Relaxed structures from a DFT study of gaseous Ni(C2Me2)(CO)3; name: (2-butyne)tricarbonylnickel

They can include metastable forms and fragments. An ion may have rearranged or come apart. Learned potentials proposed many of the starting structures.

The neutral form of Ni(C2Me2)(CO)3 (7 C, 6 H, 1 Ni and 3 O atoms, singlet), relaxed in ωB97X-D3(BJ):
17
pbc="F F F"
Ni 0.572 -0.986 -0.281
C -2.191 0.544 -0.942
C -0.94 0.599 -0.166
C -0.014 0.917 0.581
C 0.897 1.579 1.53
H -1.982 0.489 -2.02
H -2.784 -0.341 -0.668
H -2.797 1.444 -0.748
H 1.067 0.946 2.415
H 1.875 1.77 1.064
H 0.471 2.539 1.862
C 2.103 -0.423 -1.121
O 3.056 -0.082 -1.645
C 0.936 -1.845 1.29
O 1.166 -2.394 2.264
C -0.406 -2.044 -1.365
O -1.029 -2.712 -2.049

The cation of Ni(C2Me2)(CO)3 (7 C, 6 H, 1 Ni and 3 O atoms, charge +1, doublet), relaxed in ωB97X-D3(BJ):
17
pbc="F F F"
Ni 0.254 -1.001 -0.13
C 0.869 1.374 1.846
C 0.056 0.917 0.7
C -0.75 0.836 -0.236
C -1.79 1.106 -1.25
H 0.652 0.783 2.747
H 1.944 1.301 1.625
H 0.628 2.427 2.056
H -1.402 0.956 -2.267
H -2.663 0.452 -1.105
H -2.12 2.151 -1.153
C 1.703 -0.985 -1.477
O 2.517 -0.882 -2.243
C 1.179 -1.939 1.33
O 1.698 -2.459 2.18
C -1.015 -2.187 -1.055
O -1.762 -2.85 -1.568

The anion of Ni(C2Me2)(CO)3 (7 C, 6 H, 1 Ni and 3 O atoms, charge -1, doublet), relaxed in ωB97X-D3(BJ):
17
pbc="F F F"
Ni 1.699 -1.838 0.041
C -2.898 0.974 -1.157
C -1.719 1.273 -0.336
C -0.715 1.443 0.32
C 0.529 1.563 1.087
H -3.036 1.726 -1.95
H -2.773 -0.012 -1.633
H -3.815 0.95 -0.547
H 1.123 0.64 0.95
H 1.13 2.419 0.741
H 0.325 1.69 2.161
C 3.198 -1.206 -0.661
O 4.179 -0.772 -1.114
C 1.674 -2.38 1.728
O 1.656 -2.715 2.843
C 0.21 -1.87 -0.922
O -0.768 -1.885 -1.552
